Relaxed structures: Fm-3m TaC(100) on P-6m2 WC(10-10)

4 cells of TaC(100) on 5 of WC(10-10), with [01-1] along [1-21-6]; the film is strained by +3.1% and +0.5% in the plane and −0.3% along its normal. The learned potential PET-MAD placed the film on the substrate, for up to three pairs of terminations. DFT then relaxed up to 6 Å on each side of the interface, with the rest of the substrate held and the rest of the film rigid, and the same atoms of each slab alone.

The strained slab of Fm-3m TaC(100) alone (24 C and 24 Ta atoms), relaxed in r2SCAN+rVV10:
48
Lattice="-5.6658 2.9049 0 -2.8329 -5.8098 0 0 0 25.6" pbc="T T F"
C -4.954 -4.447 7.2
C -7.787 -2.995 7.2
C -3.537 -1.542 7.2
C -6.37 -0.09 7.2
Ta -2.829 -3.721 7.39
Ta -5.662 -2.269 7.39
Ta -1.413 -0.816 7.39
Ta -4.245 0.636 7.39
Ta -4.954 -4.448 9.501
C -2.829 -3.722 9.45
Ta -7.787 -2.995 9.501
C -5.662 -2.269 9.45
Ta -3.537 -1.543 9.501
C -1.413 -0.817 9.45
Ta -6.37 -0.09 9.501
C -4.246 0.636 9.45
C -4.953 -4.446 11.704
Ta -2.829 -3.72 11.658
C -7.786 -2.994 11.704
Ta -5.661 -2.268 11.658
C -3.537 -1.541 11.704
Ta -1.412 -0.815 11.658
C -6.37 -0.089 11.704
Ta -4.245 0.637 11.658
Ta -4.954 -4.448 13.904
C -2.829 -3.721 13.904
Ta -7.786 -2.995 13.904
C -5.662 -2.269 13.904
Ta -3.537 -1.543 13.904
C -1.413 -0.816 13.904
Ta -6.37 -0.09 13.904
C -4.245 0.636 13.904
C -4.954 -4.449 16.141
Ta -2.829 -3.721 16.069
C -7.787 -2.997 16.141
Ta -5.662 -2.269 16.069
C -3.538 -1.544 16.141
Ta -1.413 -0.817 16.069
C -6.37 -0.092 16.141
Ta -4.245 0.636 16.069
Ta -4.952 -4.446 18.19
Ta -7.785 -2.993 18.19
Ta -3.535 -1.541 18.19
Ta -6.368 -0.088 18.19
C -2.827 -3.722 18.4
C -5.66 -2.269 18.4
C -1.411 -0.817 18.4
C -4.244 0.636 18.4
